Relaxed point defects in BaO3 (Aea2)

Each is one defect in a periodic cell, named by the atoms that it adds and removes. Nearby atoms may have rearranged, and its site needn't be the most stable one. Unless it was free, the lattice is the bulk crystal's, which may come from another functional.

Cs in place of one Ba atom (Ba15CsO48, charge -1), relaxed in r2SCAN:
64
Lattice="5.8629 7.2249 -6.3299 5.8629 -7.2249 -6.3299 -5.8629 7.2249 -6.3299" pbc="T T T"
Ba 2.979 7.233 -15.867
O 2.39 4.683 -15.161
O 3.499 9.787 -15.188
O 5.336 6.167 -15.1
O 5.906 3.67 -12.861
O 2.92 7.231 -12.836
Cs -0.001 0.004 -12.657
Ba 2.944 3.636 -12.67
Ba 2.933 10.803 -12.69
Ba 5.858 0.002 -12.624
O 2.709 1.087 -11.974
O 8.24 1.109 -11.987
O 5.337 2.616 -12.038
O -0.533 2.771 -11.988
O 6.448 4.686 -11.968
O 3.487 6.195 -11.987
O 2.369 8.266 -11.968
O 0.537 11.685 -11.979
O 0.667 4.786 -11.902
O -0.667 9.677 -11.906
O 5.862 0.005 -9.682
O 2.937 3.582 -9.687
O 0.002 7.228 -9.65
O 2.924 10.835 -9.704
O 0 0.006 -9.619
Ba 2.883 -0.013 -9.539
Ba 0.013 3.648 -9.493
Ba 5.858 3.594 -9.522
Ba 2.975 7.234 -9.485
Ba -0.023 10.814 -9.492
O 5.358 6.153 -9.043
O 2.373 -2.568 -8.855
O 5.277 -1.022 -8.83
O 6.449 1.028 -8.827
O 0.531 1.066 -8.768
O 3.477 2.536 -8.827
O -3.486 4.633 -8.84
O 2.434 4.649 -8.834
O -0.551 6.185 -8.794
O 0.557 8.265 -8.79
O -2.431 9.793 -8.837
O 3.493 9.813 -8.838
O 5.899 -3.405 -6.474
O 2.941 -0.019 -6.506
O 5.826 3.422 -6.475
O -0.04 3.563 -6.53
O -2.794 7.216 -6.514
O 2.792 7.223 -6.511
Ba 2.932 -3.594 -6.36
Ba 0.002 0.001 -6.324
Ba 5.865 0.004 -6.348
Ba 2.917 3.585 -6.342
O 2.383 1.022 -5.657
O 0.528 4.616 -5.706
O -2.371 6.11 -5.659
O 3.5 -1.048 -5.636
O -0.58 2.543 -5.642
O 3.163 6.129 -5.644
O 0 0.004 -3.549
O 2.937 -3.619 -3.374
O 2.921 3.632 -3.36
Ba 2.887 -0.019 -3.155
Ba 0.009 3.635 -3.192
O 0.507 1.08 -2.713

Cs in place of one Ba atom (Ba15CsO48, charge +1, atomic moments summing to 3.4 μB), loosely relaxed in r2SCAN:
64
Lattice="5.8629 7.2249 -6.3299 5.8629 -7.2249 -6.3299 -5.8629 7.2249 -6.3299" pbc="T T T"
Cs 5.913 7.146 -18.884
O 5.267 6.113 -15.177
O 3.475 9.641 -15.103
O 2.449 4.599 -15.029
O 2.864 7.109 -12.879
Ba 8.559 3.591 -12.818
Ba 5.704 7.175 -12.784
Ba 5.914 0.066 -12.701
O 5.749 3.622 -12.739
Ba 0.08 7.237 -12.693
Ba 2.914 3.407 -12.544
O 0.496 11.468 -12.211
O 8.4 0.964 -12.124
O 0.613 4.693 -12.05
O 3.325 6.052 -12.004
O 2.513 8.257 -12.047
O 6.318 4.688 -11.933
O 5.38 2.545 -11.823
O 1.564 1.836 -10.727
O 0.62 1.123 -9.887
O 5.869 7.155 -9.889
O 2.934 10.824 -9.792
O 5.852 -0.083 -9.714
O 8.868 3.466 -9.661
O 0.096 7.426 -9.676
Ba 8.769 -0.099 -9.575
O 3.193 3.772 -9.562
Ba -0.125 10.863 -9.566
Ba -0.119 3.697 -9.549
Ba 2.982 7.238 -9.509
Ba 3.021 0.028 -9.376
Ba 6.11 3.634 -9.396
O 2.336 -2.566 -8.999
O 5.375 6.145 -9.017
O 6.391 0.991 -8.902
O -0.403 6.313 -8.892
O 3.51 9.841 -8.901
O 5.364 -1.111 -8.809
O 3.682 2.712 -8.782
O -3.156 4.622 -8.827
O 2.392 4.643 -8.794
O 0.684 8.402 -8.773
O -2.435 9.701 -8.768
O 0.906 1.446 -8.488
O -2.72 7.455 -6.697
O 5.833 -3.458 -6.576
O -0.103 3.719 -6.553
O 2.862 7.007 -6.569
O 3.012 -0.285 -6.539
O 5.712 3.158 -6.53
Ba 2.59 3.369 -6.36
Ba -2.801 3.568 -6.31
O 5.132 -4.403 -5.839
O 2.338 0.726 -5.755
O -2.603 6.468 -5.791
O -0.354 2.541 -5.742
O 3.194 5.942 -5.691
O 3.65 -1.236 -5.644
O 4.968 2.394 -5.565
O 0.303 4.761 -5.635
O 2.909 3.554 -3.264
Ba 2.961 -0.037 -3.246
Ba 0.056 3.595 -3.173
O 0.528 1.016 -2.796

Cs in place of one Ba atom (Ba15CsO48, atomic moments summing to 0.9 μB), loosely relaxed in r2SCAN:
64
Lattice="5.8629 7.2249 -6.3299 5.8629 -7.2249 -6.3299 -5.8629 7.2249 -6.3299" pbc="T T T"
Ba 2.993 7.237 -15.859
O 2.392 4.691 -15.159
O 3.485 9.801 -15.192
O 5.343 6.164 -15.103
O 5.898 3.67 -12.857
O 2.922 7.233 -12.832
Ba 2.947 3.638 -12.671
Ba 2.936 10.806 -12.683
Cs -0.001 0.004 -12.634
Ba 5.868 0.003 -12.618
O 2.722 1.088 -11.988
O 8.255 1.101 -11.992
O 5.35 2.611 -12.036
O -0.513 2.773 -12.003
O 6.435 4.683 -11.967
O 3.487 6.204 -11.982
O 2.374 8.267 -11.97
O 0.518 11.684 -11.996
O 0.665 4.787 -11.897
O -0.666 9.673 -11.903
O 5.863 0.006 -9.693
O 2.947 3.577 -9.688
O 2.929 10.814 -9.703
O -0.001 0.006 -9.616
O 0.002 7.231 -9.641
Ba 5.87 -3.589 -9.508
Ba 2.868 -0.011 -9.522
Ba 0.02 3.633 -9.489
Ba 5.854 3.581 -9.508
Ba -2.934 7.219 -9.49
Ba 2.931 7.237 -9.484
Ba -0.024 10.813 -9.488
O 5.351 6.171 -9.054
O 2.384 -2.585 -8.862
O 5.28 -1.016 -8.846
O 6.448 1.023 -8.842
O 0.522 1.067 -8.768
O 3.48 2.532 -8.827
O -3.489 4.645 -8.835
O 2.453 4.645 -8.836
O -0.531 6.184 -8.789
O 0.536 8.274 -8.784
O -2.446 9.799 -8.837
O 3.493 9.795 -8.836
O 5.902 -3.393 -6.475
O 2.94 -0.019 -6.501
O 5.823 3.408 -6.475
O -0.032 3.565 -6.529
O -2.802 7.217 -6.511
O 2.799 7.222 -6.506
Ba 2.93 -3.594 -6.359
Ba 5.864 0.008 -6.357
Ba 0 0.004 -6.338
Ba 2.911 3.568 -6.337
O 2.384 1.015 -5.651
O 0.516 4.621 -5.704
O -2.387 6.113 -5.671
O 3.147 6.131 -5.653
O 3.496 -1.048 -5.639
O -0.567 2.548 -5.642
O -0.001 0.006 -3.543
O 2.929 -3.603 -3.374
O 2.914 3.639 -3.359
O 0.515 1.061 -2.723
